Relaxed surfaces of CaGe (P21/c)

Miller indices refer to the conventional cell with roughly a = 6.1 Å, b = 6.1 Å, c = 11.6 Å, beta = 112.6°. A slab's termination, or an adsorbate's site, needn't be the most stable one. Unless it was free, the lattice is the bulk crystal's, which may come from another functional.

A (100) slab (16 Ca and 16 Ge atoms), relaxed in r2SCAN:
32
Lattice="5.996 0 0 0 11.4925 0 0 0 24.0226" pbc="T T F"
Ca 0.621 0.163 7.6
Ca 2.377 5.909 7.6
Ca 5.164 3.46 7.743
Ca 3.83 9.207 7.743
Ge 3.65 0.739 7.995
Ge 2.079 2.789 7.995
Ge 5.344 6.485 7.995
Ge 0.919 8.536 7.995
Ge 0.654 2.55 10.208
Ge 2.344 8.297 10.208
Ge 5.022 0.498 10.253
Ge 3.972 6.244 10.253
Ca 0.96 5.546 10.592
Ca 2.038 11.292 10.592
Ca 3.622 3.168 10.805
Ca 5.372 8.915 10.805
Ca 0.624 2.578 13.218
Ca 2.374 8.324 13.218
Ca 3.958 0.201 13.431
Ca 5.036 5.947 13.431
Ge 3.652 3.196 13.815
Ge 2.024 5.248 13.769
Ge 5.342 8.942 13.815
Ge 0.974 10.995 13.769
Ge 5.077 2.957 16.028
Ge 0.652 5.007 16.027
Ge 3.917 8.703 16.028
Ge 2.346 10.754 16.027
Ca 2.166 2.286 16.28
Ca 0.832 8.032 16.28
Ca 3.619 5.583 16.423
Ca 5.375 11.33 16.423

A (10-4) slab (32 Ca and 32 Ge atoms), relaxed in r2SCAN:
64
Lattice="5.996 0 0 0 22.842 0 0 0 24.5529" pbc="T T F"
Ge 0.396 2.05 7.52
Ge 2.602 13.471 7.52
Ca 1.161 7.156 7.815
Ca 2.585 10.43 7.805
Ca 1.837 18.577 7.815
Ca 0.413 21.85 7.805
Ge 1.748 4.022 7.86
Ge 1.25 15.443 7.86
Ca 3.378 1.409 7.998
Ca 5.616 12.83 7.998
Ge 4.067 7.732 8.306
Ge 5.569 9.827 8.313
Ge 4.927 19.153 8.306
Ge 3.425 21.248 8.313
Ca 4.824 4.524 8.382
Ca 4.17 15.945 8.382
Ge 2.495 7.999 10.435
Ge 0.503 19.42 10.435
Ca 0.955 1.899 10.52
Ge 1.072 10.165 10.458
Ca 2.043 13.32 10.52
Ge 1.926 21.586 10.458
Ca 2.342 5.035 10.753
Ca 0.656 16.456 10.753
Ca 5.435 7.439 11.049
Ca 3.559 18.86 11.049
Ge 3.981 2.325 11.106
Ca 4.073 10.527 11.108
Ge 5.013 13.746 11.106
Ca 4.921 21.948 11.108
Ge 5.347 4.488 11.404
Ge 3.647 15.909 11.404
Ge 2.349 2.617 13.149
Ge 0.649 14.038 13.149
Ge 0.983 4.78 13.447
Ca 1.923 7.999 13.444
Ge 2.015 16.201 13.447
Ca 1.075 19.42 13.444
Ca 0.561 11.088 13.504
Ca 2.437 22.509 13.504
Ca 5.34 2.07 13.8
Ca 3.654 13.491 13.8
Ca 3.953 5.206 14.033
Ca 5.041 16.627 14.033
Ge 4.925 8.361 14.095
Ge 3.501 10.527 14.118
Ge 4.07 19.782 14.095
Ge 5.493 21.948 14.118
Ca 1.826 2.582 16.171
Ge 0.427 8.699 16.24
Ge 1.929 10.794 16.247
Ca 1.172 14.003 16.171
Ge 2.571 20.12 16.24
Ge 1.069 22.215 16.247
Ca 0.38 5.696 16.555
Ca 2.618 17.117 16.555
Ge 4.746 3.083 16.693
Ca 3.411 8.097 16.748
Ca 4.835 11.37 16.737
Ge 4.248 14.504 16.693
Ca 5.583 19.518 16.748
Ca 4.159 22.791 16.737
Ge 3.394 5.056 17.033
Ge 5.6 16.477 17.033

A (101) slab (24 Ca and 24 Ge atoms), relaxed in r2SCAN:
48
Lattice="5.996 0 0 0 14.935 0 0 0 30.0178" pbc="T T F"
Ca 4.065 6.64 7.652
Ge 1.075 6.375 8.129
Ca 2.507 3.727 8.707
Ge 5.523 4.376 8.851
Ca 5.226 1.559 9.792
Ge 2.595 7.045 10.185
Ge 2.133 1.054 10.263
Ca 5.646 7.751 10.572
Ca 0.634 13.425 10.87
Ge 4.142 5.078 11.01
Ge 3.683 14.096 11.026
Ca 1.106 4.582 11.573
Ca 3.772 11.206 11.862
Ge 0.71 1.681 12.402
Ge 0.858 10.742 12.403
Ca 3.684 2.474 12.71
Ca 2.395 8.129 12.979
Ge 5.06 14.747 13.203
Ge 5.345 8.904 13.3
Ca 2.063 14.223 13.765
Ca 5.046 5.981 14.035
Ge 2.343 11.322 14.519
Ge 2.063 5.469 14.608
Ca 5.351 12.119 14.835
Ca 0.645 2.816 15.183
Ge 3.933 9.466 15.41
Ge 3.653 3.613 15.499
Ca 0.95 8.954 15.983
Ca 3.933 0.712 16.253
Ge 0.651 6.031 16.718
Ge 0.936 0.188 16.815
Ca 3.601 6.806 17.039
Ca 2.312 12.461 17.308
Ge 5.138 4.193 17.615
Ge 5.286 13.254 17.616
Ca 2.224 3.729 18.156
Ca 4.89 10.353 18.445
Ge 2.313 0.839 18.992
Ge 1.854 9.857 19.008
Ca 5.362 1.51 19.148
Ca 0.351 7.184 19.446
Ge 3.401 7.89 19.832
Ge 3.864 13.881 19.754
Ca 0.77 13.376 20.226
Ge 0.474 10.559 21.167
Ca 3.489 11.208 21.311
Ge 4.921 8.56 21.889
Ca 1.931 8.295 22.366

A (10-3) slab (24 Ca and 24 Ge atoms), relaxed in r2SCAN:
48
Lattice="5.996 0 0 0 17.6437 0 0 0 26.066" pbc="T T F"
Ca 0.303 4.132 7.608
Ca 1.791 1.054 8.063
Ge 3.347 3.838 8.083
Ge 4.853 1.693 8.462
Ge 2.575 13.669 8.576
Ge 1.218 15.663 8.599
Ca 4.135 16.231 9.056
Ca 5.592 13.128 9.151
Ca 2.574 10.75 9.371
Ca 1.168 7.571 9.896
Ge 5.556 10.242 9.963
Ge 1.843 4.49 10.156
Ge 4.056 8.176 10.26
Ge 0.438 2.356 10.506
Ca 4.836 5.018 10.716
Ca 3.508 1.917 11.185
Ca 0.599 17.145 11.292
Ca 1.995 14.016 11.571
Ge 1.052 10.909 12.033
Ge 3.586 16.712 12.026
Ge 4.962 14.531 12.078
Ge 2.483 8.775 12.351
Ca 4.044 11.37 12.624
Ca 5.44 8.326 12.987
Ca 2.442 5.899 13.079
Ca 1.046 2.855 13.442
Ge 5.481 5.45 13.715
Ge 4.05 3.316 14.033
Ge 0.588 15.156 14.04
Ge 1.964 17.338 13.988
Ca 4.993 0.209 14.495
Ca 3.597 14.724 14.774
Ca 0.51 12.308 14.881
Ca 1.838 9.207 15.35
Ge 3.436 11.869 15.56
Ge 1.058 6.049 15.806
Ge 4.841 9.735 15.91
Ge 2.558 3.982 16.103
Ca 4.166 6.654 16.17
Ca 5.572 3.475 16.695
Ca 2.594 1.097 16.915
Ca 1.137 15.637 17.01
Ge 5.573 0.556 17.49
Ge 4.216 16.206 17.467
Ge 1.855 12.532 17.604
Ge 0.349 10.387 17.983
Ca 4.789 13.171 18.003
Ca 3.301 10.093 18.458
